Relaxed crystal structures

HfZrAs2 (P-6m2), relaxed in r2SCAN:
{"group": "P-6m2", "cell": {"a": 3.813, "c": 12.788}, "sites": [["Hf", "2h", "1/3", "2/3", 0.1316], ["Zr", "2i", "2/3", "1/3", 0.3655], ["As", "1e", "2/3", "1/3", 0], ["As", "2g", 0, 0, 0.2463], ["As", "1d", "1/3", "2/3", 0.5]]}
